Relaxed crystal structures

K2C2O5 (C2), relaxed in r2SCAN:
{"group": "I2", "cell": {"a": 7.117, "b": 6.651, "c": 5.679, "beta": 95.62}, "sites": [["K", "2a", 0, 0.59, 0], ["K", "2b", 0, -0.0473, 0.5], ["O", "2a", 0, 0.0047, 0], ["C", "4c", 0.1696, 0.1215, 0.0017], ["O", "4c", 0.1945, 0.2444, 0.1679], ["O", "4c", 0.2702, 0.0816, 0.8429]]}

K2C3O7 (C2), relaxed in r2SCAN:
{"group": "C2", "cell": {"a": 7.319, "b": 6.426, "c": 8.661, "beta": 114.17}, "sites": [["K", "4c", 0.227, 0.448, 0.2786], ["C", "2a", 0, -0.028, 0], ["O", "2a", 0, 0.163, 0], ["O", "4c", 0.0879, 0.8558, 0.1364], ["C", "4c", 0.2168, 0.9891, 0.2921], ["O", "4c", 0.3805, 0.0281, 0.295], ["O", "4c", 0.1275, 1.0282, 0.3811]]}

K2C2O5 (Imm2), relaxed in r2SCAN:
{"group": "Imm2", "cell": {"a": 5.808, "b": 7.12, "c": 6.618}, "sites": [["K", "2a", 0, 0, 0], ["K", "2b", 0, 0.5, 0.1233], ["C", "4d", 0, 0.1688, 0.456], ["O", "2a", 0, 0, 0.5771], ["O", "8e", 0.1931, 0.2299, 0.4105]]}

K2C2O5 (P21), relaxed in r2SCAN:
{"group": "P2_1", "cell": {"a": 3.61, "b": 6.243, "c": 11.18, "beta": 86.43}, "sites": [["K", "2a", 0.5223, 0.241, 0.4167], ["K", "2a", 0.6105, 0.496, 0.1142], ["O", "2a", 0.0648, -0.1744, 0.2096], ["C", "2a", -0.0203, 0.0303, 0.1644], ["C", "2a", 0.1414, 0.7852, 0.3301], ["O", "2a", 0.0686, 0.1924, 0.2206], ["O", "2a", 1.0148, 0.9081, 0.4102], ["O", "2a", 0.8304, 0.0187, 0.0672], ["O", "2a", 0.3262, 0.6192, 0.3403]]}
